Relaxed structures from a DFT study of CO adsorbed on a free sheet of graphene

They can include metastable forms and reference structures, such as a clean host or a free molecule. Learned potentials proposed many of the starting structures, and made any amorphous part.

A slab (C51O), relaxed in r2SCAN+rVV10 with the first atom held:
52
Lattice="12.2736 0 0 -6.1368 10.6293 0 0 0 17" pbc="T T F"
C 0 0 5.001
C 2.455 0 5.023
C 4.909 0 5.038
C 7.364 0 5.037
C 9.819 0 5.019
C 0 1.418 5.005
C 2.455 1.417 5.025
C 4.909 1.417 5.038
C 7.364 1.417 5.037
C 9.819 1.417 5.02
C -1.227 2.126 5.013
C 1.227 2.126 5.018
C 3.682 2.126 5.034
C 6.137 2.126 5.04
C 8.592 2.126 5.032
C -1.227 3.543 5.026
C 1.227 3.543 5.028
C 3.682 3.543 5.037
C 6.137 3.543 5.04
C 8.592 3.543 5.035
C -2.455 4.252 5.033
C 0 4.252 5.03
C 2.455 4.252 5.035
C 4.909 4.252 5.039
C 7.364 4.252 5.038
C -2.455 5.669 5.037
C 0 5.669 5.037
C 2.455 5.669 5.038
C 4.909 5.669 5.037
C 7.364 5.669 5.037
C -3.682 6.378 5.036
C -1.227 6.378 5.038
C 1.227 6.378 5.038
C 3.682 6.378 5.036
C 6.137 6.378 5.034
C -3.682 7.795 5.032
C -1.227 7.795 5.039
C 1.227 7.795 5.039
C 3.682 7.795 5.032
C 6.137 7.795 5.026
C -4.909 8.504 5.024
C -2.455 8.504 5.035
C 0 8.504 5.04
C 2.455 8.504 5.034
C 4.909 8.504 5.022
C -4.909 9.921 5.014
C -2.455 9.921 5.033
C 0 9.921 5.039
C 2.455 9.921 5.031
C 4.909 9.921 5.011
C -0.206 0.728 8.161
O 10.943 0.76 8.227

A slab (C51O), relaxed in r2SCAN+rVV10 with the first atom held:
52
Lattice="12.2736 0 0 -6.1368 10.6293 0 0 0 17" pbc="T T F"
C 0 0 5.001
C 2.455 0 5.014
C 4.909 0 5.019
C 7.364 0 5.014
C 9.819 0 5.001
C 0 1.417 4.999
C 2.455 1.417 5.013
C 4.909 1.417 5.019
C 7.364 1.417 5.014
C 9.819 1.417 4.998
C -1.227 2.126 4.997
C 1.227 2.126 5.009
C 3.682 2.126 5.018
C 6.137 2.126 5.018
C 8.591 2.126 5.008
C -1.227 3.543 5.008
C 1.227 3.543 5.013
C 3.682 3.543 5.019
C 6.137 3.543 5.02
C 8.592 3.543 5.014
C -2.455 4.252 5.014
C 0 4.252 5.013
C 2.455 4.252 5.018
C 4.909 4.252 5.021
C 7.364 4.252 5.019
C -2.455 5.669 5.019
C 0 5.669 5.018
C 2.455 5.669 5.019
C 4.909 5.669 5.02
C 7.364 5.669 5.02
C -3.682 6.377 5.02
C -1.228 6.377 5.019
C 1.227 6.377 5.019
C 3.682 6.378 5.019
C 6.137 6.378 5.019
C -3.682 7.795 5.019
C -1.227 7.795 5.02
C 1.227 7.795 5.019
C 3.682 7.795 5.016
C 6.137 7.795 5.016
C -4.91 8.503 5.015
C -2.455 8.503 5.019
C 0 8.503 5.019
C 2.455 8.503 5.015
C 4.909 8.503 5.012
C -4.909 9.921 5.01
C -2.455 9.921 5.018
C 0 9.921 5.018
C 2.455 9.92 5.01
C 4.909 9.921 5.003
O 11.105 0.55 8.208
C 10.54 1.523 8.163

A slab (C51O), relaxed in r2SCAN+rVV10 with the first atom held:
52
Lattice="12.2736 0 0 -6.1368 10.6293 0 0 0 17" pbc="T T F"
C 0 0 5.001
C 2.454 0 5.007
C 4.909 0 5.008
C 7.364 0 5.006
C 9.819 0 5
C 0 1.417 5.006
C 2.454 1.417 5.008
C 4.909 1.417 5.009
C 7.364 1.417 5.008
C 9.819 1.417 5.005
C -1.228 2.126 5.007
C 1.227 2.126 5.008
C 3.682 2.126 5.009
C 6.136 2.126 5.009
C 8.591 2.126 5.008
C -1.227 3.543 5.008
C 1.227 3.543 5.009
C 3.682 3.543 5.008
C 6.137 3.543 5.008
C 8.591 3.543 5.008
C -2.455 4.252 5.008
C 0 4.252 5.008
C 2.454 4.252 5.008
C 4.909 4.252 5.007
C 7.364 4.252 5.008
C -2.455 5.669 5.008
C 0 5.669 5.007
C 2.455 5.669 5.004
C 4.909 5.669 5.002
C 7.364 5.669 5.005
C -3.682 6.378 5.005
C -1.228 6.378 5.008
C 1.227 6.378 5.005
C 3.682 6.378 4.999
C 6.137 6.378 4.999
C -3.682 7.795 5.004
C -1.228 7.795 5.008
C 1.227 7.795 5.004
C 3.682 7.795 4.991
C 6.137 7.795 4.991
C -4.91 8.504 4.998
C -2.455 8.504 5.007
C 0 8.504 5.007
C 2.455 8.504 4.999
C 4.909 8.504 4.984
C -4.91 9.921 5.002
C -2.455 9.921 5.008
C 0 9.921 5.007
C 2.455 9.921 5.001
C 4.909 9.921 4.993
C 5.437 8.74 8.13
O 4.523 8.118 8.344
